Relaxed crystal structures

VPd5 (Cmmm), relaxed in PBEsol:
{"group": "Cmmm", "cell": {"a": 3.852, "b": 11.424, "c": 3.876}, "sites": [["V", "2a", 0, 0, 0], ["Pd", "2c", 0.5, 0, 0.5], ["Pd", "4i", 0, 0.3401, 0], ["Pd", "4j", 0, 0.1629, 0.5]]}

VPd5 (P4/nmm), relaxed in r2SCAN:
{"group": "P4/nmm", "origin": 2, "cell": {"a": 3.877, "c": 11.677}, "sites": [["V", "2c", 0.25, 0.25, 0.1654], ["Pd", "2a", 0.75, 0.25, 0], ["Pd", "2c", 0.25, 0.25, 0.8343], ["Pd", "4f", 0.75, 0.25, 0.3265], ["Pd", "2c", 0.25, 0.25, 0.5015]]}
